Relaxed surfaces of ZrTe (I41md)

Miller indices refer to the conventional cell with roughly a = 3.8 Å, c = 13.1 Å. A slab's termination, or an adsorbate's site, needn't be the most stable one. Unless it was free, the lattice is the bulk crystal's, which may come from another functional.

A (103) slab (10 Te and 10 Zr atoms), relaxed in r2SCAN with the first 6 atoms held:
20
Lattice="3.8315 0 0 -1.9157 8.7712 0 0 0 28.0257" pbc="T T F"
Te 0 1.663 11.843
Zr 0 6.254 13.289
Zr 1.916 1.241 14.012
Te 1.916 4.166 14.013
Te 1.916 7.924 14.737
Zr 0 3.743 16.183
Te 0 0.362 7.798
Zr 1.916 2.45 8.256
Zr 1.916 6.434 8.428
Te 0 4.429 8.807
Zr 1.916 0.05 10.233
Zr 1.916 3.787 11.079
Te 1.916 6.748 11.182
Te 1.916 1.661 16.92
Zr 0 7.535 16.97
Te 1.916 5.444 17.53
Zr 0 1.218 19.08
Zr 0 4.922 19.567
Te 0 7.888 19.925
Te 1.916 3 20.617

A (112) slab (12 Te and 12 Zr atoms), relaxed in r2SCAN with the first 8 atoms held:
24
Lattice="5.4185 0 0 0 7.1584 0 0 0 27.956" pbc="T T F"
Te 0 3.063 12.515
Te 4.064 6.642 12.515
Zr 1.355 0.504 12.933
Zr 2.709 4.084 12.933
Te 2.709 2.038 15.023
Te 1.355 5.617 15.023
Zr 0 3.058 15.441
Zr 4.064 6.638 15.441
Te 3.898 1.621 7.334
Te 0.166 5.2 7.334
Zr 1.215 2.619 8.122
Zr 2.849 6.198 8.122
Te 1.347 0.515 10.032
Te 2.717 4.094 10.032
Zr 4.055 1.53 10.339
Zr 0.009 5.11 10.339
Te 0.037 1.005 17.451
Te 4.026 4.585 17.451
Zr 2.756 2.005 18.127
Zr 1.308 5.585 18.127
Zr 5.377 0.933 20.198
Zr 4.105 4.512 20.198
Te 1.363 3.504 20.405
Te 2.7 7.083 20.405

A (001) slab (4 Te and 4 Zr atoms), relaxed in r2SCAN with the first 4 atoms held:
8
Lattice="3.8315 0 0 0 3.8315 0 0 0 26.0417" pbc="T T F"
Te 1.916 1.916 10.813
Zr 0 0 11.916
Te 1.916 0 14.126
Zr 0 1.916 15.229
Te 0 1.916 7.397
Zr 1.916 0 8.631
Te 0 0 17.448
Zr 1.916 1.916 18.351

A (105) slab (14 Te and 14 Zr atoms), relaxed in r2SCAN with the first 12 atoms held:
28
Lattice="3.8315 0 0 -1.9157 11.647 0 0 0 28.806" pbc="T T F"
Zr 1.916 5.346 11.859
Te 0 3.143 12.042
Zr 0 10.382 12.404
Te 1.916 8.179 12.587
Zr 1.916 2.195 14.039
Te 1.916 11.639 14.222
Zr 0 7.231 14.584
Te 1.916 5.028 14.767
Zr 0 10.691 16.219
Te 1.916 8.488 16.402
Zr 0 4.08 16.764
Te 1.916 1.877 16.947
Te 0 9.407 7.388
Te 0 2.738 7.772
Zr 1.916 11.518 7.798
Zr 1.916 4.713 8.718
Zr 1.916 8.702 9.636
Te 0 6.485 9.861
Zr 1.916 1.962 10.052
Te 1.916 11.422 10.541
Te 1.916 5.375 18.489
Zr 0 7.58 18.523
Zr 0 1.09 18.96
Te 0 10.447 19.207
Zr 0 4.237 20.281
Zr 1.916 8.981 20.814
Te 1.916 2.18 20.989
Te 0 6.941 21.468

A (110) slab (24 Te and 24 Zr atoms), relaxed in r2SCAN:
48
Lattice="5.4185 0 0 0 13.2519 0 0 0 31.2555" pbc="T T F"
Te 1.08 2.31 7.23
Zr 3.748 3.351 7.856
Te 5.353 5.654 8.582
Te 2.851 12.167 8.666
Zr 0.077 0.22 8.99
Zr 2.677 6.44 9.106
Te 1.255 8.888 9.94
Zr 1.347 3.396 10.076
Zr 3.941 9.976 10.327
Te 4.081 2.259 10.365
Zr 0.005 6.621 11.463
Te 0.017 12.125 11.535
Zr 2.734 13.193 11.477
Te 2.701 5.467 11.688
Zr 1.339 9.862 12.795
Te 1.367 2.173 12.914
Te 4.049 8.77 12.917
Zr 4.08 3.295 13.021
Te 2.7 12.096 14.219
Te 0.024 5.518 14.278
Zr 2.727 6.59 14.343
Zr 5.409 13.234 14.264
Zr 1.368 3.282 15.628
Te 1.337 8.813 15.57
Zr 4.05 9.908 15.628
Te 4.082 2.187 15.686
Zr 2.691 13.216 16.912
Te 2.718 5.47 17.037
Zr 0.009 6.608 16.991
Te 5.395 12.144 16.977
Zr 1.338 9.921 18.234
Te 1.37 2.144 18.338
Te 4.051 8.799 18.342
Zr 4.079 3.236 18.461
Te 2.718 12.093 19.567
Te 5.401 5.499 19.72
Zr 2.684 6.567 19.778
Zr 5.413 13.247 19.792
Zr 1.477 3.35 20.928
Te 1.337 8.885 20.891
Zr 4.072 10.022 21.179
Te 4.163 2.262 21.315
Zr 2.741 13.066 22.15
Zr 5.342 6.846 22.266
Te 2.567 5.541 22.59
Te 0.065 12.279 22.673
Zr 1.67 9.977 23.399
Te 4.338 8.936 24.026

A (107) slab (14 Te and 14 Zr atoms), relaxed in r2SCAN with the first 12 atoms held:
28
Lattice="3.8315 0 0 -1.9157 14.9577 0 0 0 25.7479" pbc="T T F"
Te 0 12.003 10.895
Zr 1.916 14.209 11.035
Te 1.916 3.665 11.319
Zr 0 5.871 11.459
Te 0 8.568 12.592
Zr 1.916 10.774 12.732
Te 1.916 0.23 13.016
Zr 0 2.436 13.156
Te 0 5.133 14.289
Zr 1.916 7.339 14.429
Te 0 11.753 14.713
Zr 1.916 13.959 14.853
Te 1.916 3.661 7.217
Te 1.916 10.488 7.609
Zr 0 12.559 8.229
Zr 0 5.537 8.291
Te 1.916 0.367 9.034
Zr 0 2.646 9.353
Te 1.916 7.208 9.612
Zr 0 9.423 9.694
Te 0 1.706 16.008
Zr 1.916 3.966 16.137
Te 0 8.389 16.449
Zr 1.916 10.517 16.4
Zr 1.916 0.187 17.485
Zr 1.916 6.63 17.648
Te 1.916 13.054 17.787
Te 0 4.607 18.407

A (102) slab (14 Te and 14 Zr atoms), relaxed in r2SCAN with the first 10 atoms held:
28
Lattice="3.8315 0 0 0 15.308 0 0 0 26.609" pbc="T T F"
Zr 1.916 2.86 11.369
Zr 1.916 14.341 11.369
Te 0 0.947 12.475
Te 0 12.428 12.475
Zr 0 5.728 13.027
Zr 0 9.555 13.027
Te 1.916 3.815 14.134
Te 1.916 7.642 14.134
Zr 1.916 0.942 14.686
Zr 1.916 12.423 14.686
Te 1.916 7.805 7.367
Zr 1.916 5.141 8.174
Zr 1.916 0.962 8.919
Te 0 3.091 8.934
Te 0 14.093 8.935
Zr 0 7.604 9.618
Zr 0 11.401 9.889
Te 1.916 9.489 10.775
Te 1.916 5.755 10.875
Te 0 14.336 15.69
Te 0 10.473 15.783
Zr 0 7.58 16.319
Zr 0 3.77 16.357
Te 1.916 1.846 17.525
Te 1.916 5.768 17.583
Zr 1.916 11.033 17.813
Zr 1.916 14.133 17.825
Te 0 12.585 19.405

A (211) slab (14 Te and 14 Zr atoms), relaxed in r2SCAN with the first 10 atoms held:
28
Lattice="7.1584 0 0 -3.0761 7.9961 0 0 0 26.3291" pbc="T T F"
Zr 6.134 1.442 11.323
Te -0.516 6.227 11.607
Te 4.088 3.409 12.032
Zr 2.555 0.983 12.598
Zr 4.084 6.161 13.023
Te 0.509 2.95 13.306
Te 5.114 0.131 13.731
Zr 0.504 5.702 14.297
Zr 5.109 2.883 14.722
Te -1.542 7.668 15.006
Te -0.624 6.003 7.238
Zr 2.127 5.22 8.149
Zr 4.18 7.587 8.141
Te 5.21 1.927 8.426
Zr 0.593 7.626 9.332
Zr 5.061 4.791 9.592
Te 1.547 1.586 9.796
Te 3.053 6.702 10.491
Zr 1.535 4.292 10.917
Te 3.035 4.818 15.325
Zr 1.611 2.364 16.043
Zr 3.131 7.514 16.569
Te -0.45 4.32 16.752
Te 4.206 1.663 17.262
Zr -0.375 7.112 17.533
Zr 4.03 4.545 17.882
Te 0.707 0.981 18.479
Te 1.994 6.148 18.981
